Relaxed structures: Pa-3 RuTe2(100) on P42/mnm SnO2(110)

1 cell of RuTe2(100) on 2 of SnO2(110), with [001] along [001]; the film is strained by +4.7% and −0.1% in the plane and −0.8% along its normal. The learned potential PET-MAD placed the film on the substrate, for up to three pairs of terminations. DFT then relaxed up to 6 Å on each side of the interface, with the rest of the substrate held and the rest of the film rigid, and the same atoms of each slab alone.

The interface (48 O, 14 Ru, 24 Sn and 28 Te atoms), relaxed in r2SCAN+rVV10:
114
Lattice="6.4097 0 0 0 6.7203 0 0 0 56" pbc="T T F"
O 3.204 0 7.317
O 6.409 0 7.317
O 1.602 2.111 8.49
O 4.807 2.111 8.49
O 1.602 4.6 8.488
O 4.806 4.6 8.488
Sn 1.602 6.716 8.482
Sn 4.807 6.716 8.482
Sn 3.204 3.356 8.753
Sn 6.409 3.356 8.753
O 0.001 6.716 9.93
O 3.206 6.716 9.93
O -0.001 3.359 10.746
O 3.204 3.359 10.746
O 1.603 1.313 12.023
O 4.807 1.313 12.023
O 1.602 5.403 12.024
O 4.807 5.403 12.024
Sn 0 6.718 11.976
Sn 3.205 6.718 11.976
Sn 1.602 3.358 12.066
Sn 4.807 3.358 12.066
O 0 3.36 13.322
O 3.205 3.36 13.322
O 0 0 14.07
O 3.205 0 14.07
Sn 1.602 0 15.376
Sn 4.807 0 15.376
O 1.602 2.054 15.376
O 4.807 2.054 15.376
Sn 0 3.36 15.376
Sn 3.205 3.36 15.376
O 1.602 4.666 15.376
O 4.807 4.666 15.376
O 0 0 16.683
O 3.205 0 16.683
O 0 3.36 17.43
O 3.205 3.36 17.43
Sn 0 0 18.737
Sn 3.205 0 18.737
O 1.602 1.306 18.737
O 4.807 1.306 18.737
Sn 1.602 3.36 18.737
Sn 4.807 3.36 18.737
O 1.602 5.414 18.737
O 4.807 5.414 18.737
O 0 3.36 20.043
O 3.205 3.36 20.043
O 0 0 20.791
O 3.205 0 20.791
Sn 1.604 0.003 22.062
O 1.608 2.055 22.099
O 4.8 2.052 22.109
Sn 3.204 3.369 22.133
Sn 6.409 3.352 22.132
O 1.595 4.669 22.108
O 4.813 4.666 22.099
Sn 4.809 6.717 22.062
O 0.003 0.008 23.356
O 3.208 6.713 23.356
O 6.401 3.313 24.203
O 3.196 3.408 24.204
Sn 0.009 0.008 25.36
O 1.627 1.299 25.364
O 4.831 5.422 25.365
Sn 3.214 6.713 25.36
O 4.807 1.29 25.481
O 1.603 5.431 25.481
Sn 1.579 3.363 25.565
Sn 4.784 3.359 25.565
O 3.161 3.132 26.869
O 6.366 3.589 26.87
Te 0.387 0.653 28.191
Te 3.592 6.068 28.191
Ru 2.727 1.76 28.901
Ru 5.932 4.961 28.901
Te 5.114 2.526 29.599
Te 1.91 4.195 29.6
Te 1.975 0.848 31.206
Te 5.179 5.874 31.206
Ru 5.967 1.668 31.985
Ru 2.762 5.053 31.985
Te 3.571 2.554 32.805
Te 0.367 4.167 32.804
Te 0.365 0.817 34.386
Te 3.57 5.905 34.389
Ru 2.767 1.68 35.189
Ru 5.976 5.042 35.185
Te 5.173 2.537 35.986
Te 1.974 4.175 35.984
Te 1.97 0.814 37.573
Te 5.175 5.897 37.572
Ru 5.973 1.675 38.372
Ru 2.774 5.04 38.371
Te 3.566 2.542 39.169
Te 0.37 4.178 39.169
Te 0.365 0.817 40.755
Te 3.57 5.905 40.758
Ru 2.767 1.68 41.558
Ru 5.976 5.042 41.554
Te 5.173 2.537 42.355
Te 1.974 4.175 42.353
Te 1.97 0.814 43.942
Te 5.175 5.897 43.941
Ru 5.975 1.681 44.737
Ru 2.771 5.028 44.738
Te 3.594 2.567 45.498
Te 0.391 4.146 45.498
Te 0.397 0.807 47.212
Te 3.604 5.903 47.215
Ru 2.836 1.775 47.767
Ru 6.042 4.936 47.77
Te 5.134 2.609 48.677
Te 1.928 4.098 48.677

The strained slab of Pa-3 RuTe2(100) alone (14 Ru and 28 Te atoms), relaxed in r2SCAN+rVV10:
42
Lattice="6.4097 0 0 0 6.7203 0 0 0 34.56" pbc="T T F"
Te 0.476 0.731 6.993
Te 3.681 5.994 6.993
Ru 2.758 1.603 7.878
Ru 5.963 5.122 7.878
Te 5.188 2.553 8.453
Te 1.983 4.173 8.454
Te 1.981 0.809 10.137
Te 5.185 5.916 10.137
Ru 5.998 1.681 10.899
Ru 2.793 5.045 10.9
Te 3.594 2.553 11.708
Te 0.389 4.172 11.707
Te 0.382 0.819 13.293
Te 3.587 5.907 13.297
Ru 2.783 1.682 14.096
Ru 5.993 5.044 14.092
Te 5.189 2.54 14.893
Te 1.99 4.178 14.892
Te 1.986 0.817 16.48
Te 5.191 5.9 16.479
Ru 5.989 1.678 17.279
Ru 2.79 5.043 17.278
Te 3.583 2.545 18.077
Te 0.387 4.181 18.076
Te 0.382 0.819 19.662
Te 3.587 5.907 19.666
Ru 2.783 1.682 20.465
Ru 5.993 5.044 20.461
Te 5.189 2.54 21.262
Te 1.99 4.178 21.261
Te 1.986 0.817 22.849
Te 5.191 5.9 22.848
Ru 5.991 1.683 23.644
Ru 2.788 5.031 23.645
Te 3.61 2.569 24.405
Te 0.407 4.148 24.406
Te 0.414 0.81 26.119
Te 3.62 5.906 26.122
Ru 2.853 1.777 26.675
Ru 6.059 4.938 26.677
Te 5.15 2.612 27.585
Te 1.944 4.101 27.584
